Relaxed crystal structures

Bi3Ni2TaO9 (P3c1), relaxed in r2SCAN+U:
{"group": "P3c1", "cell": {"a": 5.628, "c": 14.08}, "sites": [["Bi", "2a", 0, 0, 0], ["Bi", "2b", "1/3", "2/3", 0.6629], ["Bi", "2c", "2/3", "1/3", 0.3574], ["Ta", "2a", 0, 0, 0.2265], ["Ni", "2b", "1/3", "2/3", 0.8909], ["Ni", "2c", "2/3", "1/3", 0.5609], ["O", "6d", 0.4283, 0.0178, 0.9625], ["O", "6d", 0.1123, 0.3407, 0.2909], ["O", "6d", 0.7624, 0.6998, 0.6278]]}

RbNiO2 (Pbca), relaxed in r2SCAN+U:
{"group": "Pbca", "cell": {"a": 5.6, "b": 11.254, "c": 16.288}, "sites": [["Rb", "8c", 0.7545, 0.0167, 0.0637], ["Rb", "8c", 0.8114, 0.2618, 0.1861], ["Ni", "8c", 0.2565, 0.0057, 0.1879], ["Ni", "8c", 0.2936, 0.2595, 0.0633], ["O", "8c", 0.589, 0.2867, 0.019], ["O", "8c", 0.1816, 0.403, 0.1031], ["O", "8c", 0.4491, 0.9798, 0.2772], ["O", "8c", 0.3089, 0.1575, 0.1505]]}

Bi3Ni2TaO9 (P21/c), relaxed in r2SCAN+U:
{"group": "P2_1/c", "cell": {"a": 13.607, "b": 5.758, "c": 9.581, "beta": 88.78}, "sites": [["Ta", "2a", 0, 0, 0], ["Ta", "2b", 0.5, 0, 0], ["Ni", "4e", 0.3383, -0.0043, 0.6653], ["Ni", "4e", 0.1601, -0.0028, 0.3396], ["Bi", "4e", 0.1019, 0.5394, 0.1701], ["Bi", "4e", 0.3962, 0.5635, 0.8317], ["Bi", "4e", 0.7479, 0.5754, 0.4736], ["O", "4e", 0.039, 0.9633, 0.2006], ["O", "4e", 0.3942, 0.965, 0.8601], ["O", "4e", 0.7234, 0.972, 0.5268], ["O", "4e", 0.1124, 0.8106, 0.9347], ["O", "4e", 0.4513, 0.7889, 0.5856], ["O", "4e", 0.7864, 0.7826, 0.2726], ["O", "4e", 0.2603, 0.8128, 0.2114], ["O", "4e", 0.5967, 0.8196, 0.88], ["O", "4e", 0.9178, 0.7882, 0.5172]]}

Bi4Ni2O9 (P21/c), relaxed in r2SCAN+U:
{"group": "P2_1/c", "cell": {"a": 13.8, "b": 5.873, "c": 9.659, "beta": 88.13}, "sites": [["Bi", "2a", 0, 0, 0], ["Bi", "2b", 0.5, 0, 0], ["Ni", "4e", 0.334, 0.9896, 0.6665], ["Ni", "4e", 0.159, 1.0021, 0.3404], ["Bi", "4e", 0.105, 0.5476, 0.1779], ["Bi", "4e", 0.3904, 0.5642, 0.8237], ["Bi", "4e", 0.7501, 0.5911, 0.4761], ["O", "4e", 0.0377, 0.9572, 0.2123], ["O", "4e", 0.3807, 0.9544, 0.8667], ["O", "4e", 0.7265, 0.9717, 0.5243], ["O", "4e", 0.1199, 0.8229, 0.9156], ["O", "4e", 0.4524, 0.7837, 0.6101], ["O", "4e", 0.7875, 0.7918, 0.2645], ["O", "4e", 0.2605, 0.822, 0.2124], ["O", "4e", 0.6028, 0.8085, 0.8741], ["O", "4e", 0.9162, 0.7996, 0.5127]]}

Bi3Ni2TaO9 (P21/c), relaxed in r2SCAN+U:
{"group": "P2_1/n", "cell": {"a": 16.339, "b": 5.788, "c": 7.895, "beta": 89.39}, "sites": [["Ni", "2a", 0, 0, 0], ["Ni", "2d", 0, 0, 0.5], ["Ta", "4e", 0.3367, -0.0128, 0.0047], ["Ni", "4e", 0.3277, -0.0041, 0.5015], ["Bi", "4e", -0.0015, 0.5767, 0.2159], ["Bi", "4e", 0.3417, 0.54, 0.2688], ["Bi", "4e", 0.6637, 0.5551, 0.2657], ["O", "4e", 0.9681, 0.9653, 0.2505], ["O", "4e", 0.2942, 0.9621, 0.2451], ["O", "4e", 0.6361, 0.9706, 0.2419], ["O", "4e", 0.1061, 0.8021, 0.0387], ["O", "4e", 0.4297, 0.7998, 0.0466], ["O", "4e", 0.7714, 0.8261, 0.0378], ["O", "4e", 0.1083, 0.7856, 0.4443], ["O", "4e", 0.4382, 0.8169, 0.4728], ["O", "4e", 0.7711, 0.7908, 0.4438]]}

Bi4Ni2O9 (Pna21), relaxed in r2SCAN+U:
{"group": "Pna2_1", "cell": {"a": 17.616, "b": 5.54, "c": 8.138}, "sites": [["Ni", "4a", -0.0013, -0.0009, 0], ["Bi", "4a", 0.3337, -0.005, 0.0039], ["Ni", "4a", 0.6682, 0.0049, -0.0035], ["Bi", "4a", 0.1775, 0.0082, 0.203], ["Bi", "4a", 0.5225, -0.0215, 0.2054], ["Bi", "4a", 0.8662, -0.0114, 0.2605], ["O", "4a", 0.9905, 0.9076, 0.2521], ["O", "4a", 0.3215, 0.8893, 0.2591], ["O", "4a", 0.6553, 0.9269, 0.2519], ["O", "4a", 0.9331, 0.3102, 0.0522], ["O", "4a", 0.2603, 0.2771, 0.076], ["O", "4a", 0.6013, 0.3125, 0.0301], ["O", "4a", 0.935, 0.3104, 0.4873], ["O", "4a", 0.2751, 0.3177, 0.4838], ["O", "4a", 0.6083, 0.3318, 0.4908]]}

Bi4Ni2O9 (P21/c), relaxed in r2SCAN+U:
{"group": "P2_1/n", "cell": {"a": 16.41, "b": 5.888, "c": 8.002, "beta": 89.73}, "sites": [["Ni", "2a", 0, 0, 0], ["Ni", "2d", 0, 0, 0.5], ["Bi", "4e", 0.3355, 0.9925, 0.0047], ["Ni", "4e", 0.3286, 1.0013, 0.5], ["Bi", "4e", 1.001, 0.5766, 0.2138], ["Bi", "4e", 0.3451, 0.549, 0.2686], ["Bi", "4e", 0.6605, 0.5575, 0.2681], ["O", "4e", 0.9684, 0.9633, 0.2494], ["O", "4e", 0.29, 0.9595, 0.2551], ["O", "4e", 0.6304, 0.9642, 0.2523], ["O", "4e", 0.107, 0.8085, 0.0365], ["O", "4e", 0.4367, 0.7966, 0.0619], ["O", "4e", 0.7761, 0.8226, 0.0374], ["O", "4e", 0.1075, 0.8052, 0.4427], ["O", "4e", 0.4389, 0.8189, 0.4717], ["O", "4e", 0.7709, 0.8006, 0.4343]]}

KNiO2 (Pbca), relaxed in r2SCAN+U:
{"group": "Pbca", "cell": {"a": 5.464, "b": 10.962, "c": 15.856}, "sites": [["K", "8c", 0.7567, 0.0202, 0.0627], ["K", "8c", 0.8147, 0.2659, 0.1839], ["Ni", "8c", 0.2603, 0.0077, 0.1886], ["Ni", "8c", 0.2951, 0.2624, 0.0645], ["O", "8c", 0.5922, 0.2984, 0.0177], ["O", "8c", 0.1599, 0.4087, 0.0994], ["O", "8c", 0.4399, 0.9761, 0.2839], ["O", "8c", 0.3229, 0.1662, 0.1579]]}

La3Ni2TaO9 (P21/c), relaxed in r2SCAN+U:
{"group": "P2_1/n", "cell": {"a": 16.727, "b": 5.685, "c": 7.955, "beta": 89.84}, "sites": [["Ni", "2a", 0, 0, 0], ["Ni", "2d", 0, 0, 0.5], ["Ta", "4e", 0.3325, 0.9985, 0.0016], ["Ni", "4e", 0.3298, 0.0019, 0.5016], ["La", "4e", 0.0037, 0.5518, 0.2298], ["La", "4e", 0.3459, 0.5443, 0.2644], ["La", "4e", 0.6591, 0.5371, 0.2605], ["O", "4e", 0.9772, 0.9721, 0.2529], ["O", "4e", 0.302, 0.9806, 0.2419], ["O", "4e", 0.6388, 0.9795, 0.2412], ["O", "4e", 0.1005, 0.7918, 0.0351], ["O", "4e", 0.4272, 0.8003, 0.049], ["O", "4e", 0.762, 0.8005, 0.0435], ["O", "4e", 0.1013, 0.7846, 0.4574], ["O", "4e", 0.4285, 0.7956, 0.46], ["O", "4e", 0.7686, 0.7847, 0.4501]]}
